Relaxed structures: InP/Hg0.25Cd0.75S0.4375Se0.5625 on InP(110)

Each layer is strained to the substrate's lattice, and an alloy is one quasirandom cell.

Bulk Hg0.25Cd0.75S0.4375Se0.5625, strained in its (110) plane (12 Cd, 4 Hg, 7 S and 9 Se atoms), relaxed in r2SCAN+rVV10:
32
Lattice="8.3226 0 0 0 11.77 0 0 0 8.7135" pbc="T T T"
Cd 4.161 0.079 1.022
Cd 8.318 5.995 1.015
Cd 0 0.154 1.095
Se 6.268 4.346 1.064
Se 2.055 4.36 1.07
Cd 4.165 5.915 1.088
Se 2.055 10.304 1.051
Se 6.266 10.285 1.07
Se 4.161 1.399 3.298
S 8.321 1.399 3.299
Cd 6.302 2.919 3.265
Hg 2.023 2.972 3.329
Se 8.312 7.32 3.294
Se 4.17 7.35 3.287
Cd 6.253 8.95 3.342
Hg 2.07 8.961 3.329
Cd 8.318 0.041 5.445
Hg 4.118 5.829 5.45
S 2.047 4.35 5.471
Se 6.289 4.33 5.468
Cd 0.059 5.91 5.516
S 2.054 10.33 5.481
S 6.266 10.314 5.471
Cd 4.163 11.729 5.511
S 4.158 1.412 7.589
S 8.317 1.397 7.597
Cd 6.241 2.843 7.622
Hg 2.07 2.897 7.569
S 0.006 7.35 7.592
Se 4.156 7.362 7.609
Cd 2.016 8.879 7.553
Cd 6.307 8.871 7.553

A superlattice of the two layers (24 Cd, 8 Hg, 32 In, 32 P, 14 S and 18 Se atoms), relaxed in r2SCAN:
128
Lattice="8.3226 0 0 0 11.77 0 0 0 34.0723" pbc="T T T"
P 6.248 4.443 0.999
P 2.073 10.362 1.007
P 6.25 10.361 0.99
In 0.003 0.028 1.065
In 4.159 0.011 1.055
P 2.077 4.51 1.074
In 4.193 5.9 1.092
In 8.293 5.921 1.057
P 4.167 1.561 3.078
P 8.317 1.565 3.091
In 2.08 3.016 3.129
In 6.243 3.043 3.109
P 4.166 7.453 3.1
P 8.318 7.452 3.084
In 2.08 8.92 3.086
In 6.243 8.933 3.082
In 0 0.082 5.17
In 4.161 0.087 5.163
P 2.082 4.507 5.19
P 6.24 4.505 5.188
In 4.163 5.978 5.181
In 8.321 5.974 5.168
P 2.081 10.383 5.174
P 6.241 10.386 5.176
P 0 1.557 7.249
P 4.16 1.558 7.243
P 0 7.446 7.246
In 2.079 3.029 7.263
In 6.242 3.026 7.258
P 4.16 7.448 7.258
In 2.08 8.917 7.255
In 6.242 8.917 7.255
In 4.16 0.087 9.324
In 8.322 0.09 9.333
P 2.079 4.502 9.338
P 6.242 4.501 9.333
In 4.161 5.97 9.332
In 8.321 5.973 9.326
P 2.079 10.39 9.331
P 6.242 10.389 9.334
P 4.16 1.556 11.403
P 8.322 1.554 11.417
In 2.079 3.026 11.414
In 6.242 3.025 11.408
P -0.001 7.443 11.404
P 4.16 7.445 11.406
In 2.079 8.914 11.407
In 6.242 8.914 11.411
In 4.16 0.089 13.488
In 8.322 0.084 13.504
P 2.08 4.51 13.49
P 6.24 4.513 13.478
In -0.001 5.976 13.49
In 4.16 5.979 13.491
P 2.081 10.389 13.487
P 6.24 10.389 13.493
In 2.076 2.949 15.492
In 6.244 2.954 15.476
In 2.076 8.83 15.492
In 6.244 8.836 15.502
P 4.162 1.535 15.565
P 8.319 1.529 15.586
P 4.161 7.413 15.578
P 8.32 7.408 15.578
Cd 4.164 0.08 17.608
Cd 0 5.979 17.644
Cd 4.157 5.959 17.626
Cd 8.32 0.135 17.679
Se 6.247 4.322 17.736
Se 2.066 10.246 17.723
Se 2.071 4.325 17.753
Se 6.256 10.229 17.754
Cd 6.298 2.798 19.902
Se 4.166 7.249 19.932
S 0.001 1.291 19.953
Se 4.162 1.282 19.964
Hg 2.032 2.854 19.995
Se 8.314 7.223 19.981
Cd 6.249 8.836 20.02
Hg 2.071 8.857 20.009
Se 6.291 4.221 22.108
S 2.052 4.254 22.127
Hg 4.13 5.735 22.1
S 2.054 10.241 22.15
S 6.266 10.22 22.138
Cd 8.315 11.724 22.117
Cd 0.056 5.806 22.199
Cd 4.166 11.639 22.196
Hg 2.071 2.816 24.239
Cd 2.018 8.779 24.221
Cd 6.305 8.776 24.225
S 4.158 1.321 24.273
S 8.317 1.31 24.269
Cd 6.239 2.758 24.284
S 0.004 7.252 24.272
Se 4.157 7.259 24.269
Se 6.266 4.256 26.447
Cd 8.318 5.904 26.421
Se 2.056 10.204 26.436
Cd 4.16 11.754 26.423
Cd 0.001 0.056 26.481
Se 2.056 4.268 26.462
Cd 4.165 5.829 26.479
Se 6.266 10.189 26.458
Cd 6.303 2.822 28.647
S 0.002 1.308 28.683
Se 4.159 1.307 28.698
Hg 2.025 2.89 28.732
Se 8.315 7.23 28.703
Se 4.164 7.261 28.683
Hg 2.066 8.886 28.731
Cd 6.252 8.856 28.736
Hg 4.116 5.684 30.804
Cd 0 11.734 30.839
S 2.042 4.222 30.892
Se 6.297 4.211 30.867
Cd 0.066 5.797 30.91
S 2.053 10.24 30.885
S 6.269 10.233 30.859
Cd 4.162 11.649 30.92
Se 4.158 7.31 32.946
S 0.018 1.368 32.985
S 4.138 1.372 32.995
S 0.007 7.286 32.989
Cd 2.017 8.886 33.043
Cd 6.309 8.881 33.018
Cd 6.239 2.838 33.122
Hg 2.075 3.02 33.207
